Relaxed surfaces of Ir2Ga (P4/mmm)

Miller indices refer to the conventional cell with roughly a = 2.8 Å, c = 10.2 Å. A slab's termination, or an adsorbate's site, needn't be the most stable one. Unless it was free, the lattice is the bulk crystal's, which may come from another functional.

A (001) slab (4 Ga and 8 Ir atoms), relaxed in r2SCAN with the first 6 atoms held:
12
Lattice="3.9476 0 0 0 3.9476 0 0 0 25.1591" pbc="T T F"
Ga 1.974 0 10.643
Ga 0 1.974 10.643
Ir 0 0 12.46
Ir 1.974 1.974 12.46
Ir 1.974 0 14.321
Ir 0 1.974 14.321
Ga 1.974 0 7.433
Ir 0 0 8.962
Ir 1.974 1.974 8.962
Ir 0 0 16.146
Ir 1.974 1.974 16.146
Ga 0 1.974 17.674

A (001) slab (2 Ga and 4 Ir atoms), relaxed in r2SCAN with the first 2 atoms held:
6
Lattice="2.7914 0 0 0 2.7914 0 0 0 23.3426" pbc="T T F"
Ga 1.396 1.396 10.643
Ir 0 0 12.46
Ga 1.396 1.396 7.159
Ir 0 0 8.927
Ir 1.396 1.396 14.35
Ir 0 0 16.1

A (103) slab (10 Ga and 20 Ir atoms), relaxed in r2SCAN:
30
Lattice="2.7914 0 0 0 13.6972 0 0 0 23.2351" pbc="T T F"
Ga 1.396 0.695 6.926
Ga 1.396 9.91 7.041
Ir 0 12.151 7.164
Ir 0 2.92 7.302
Ir 1.396 5.248 7.408
Ir 0 7.565 7.438
Ga 1.396 12.602 9.236
Ir 0 10.32 9.334
Ir 0 1.171 9.372
Ir 1.396 3.474 9.49
Ga 1.396 8.136 9.468
Ir 0 5.826 9.636
Ga 1.396 10.805 11.449
Ir 0 13.105 11.473
Ir 1.396 1.729 11.618
Ir 0 8.577 11.618
Ir 0 4.05 11.762
Ga 1.396 6.35 11.786
Ir 0 11.329 13.599
Ir 1.396 13.681 13.745
Ga 1.396 9.019 13.767
Ir 0 2.286 13.863
Ir 0 6.835 13.901
Ga 1.396 4.552 13.999
Ir 0 9.59 15.797
Ir 1.396 11.907 15.827
Ir 0 0.538 15.933
Ir 0 5.004 16.071
Ga 1.396 7.245 16.194
Ga 1.396 2.763 16.309
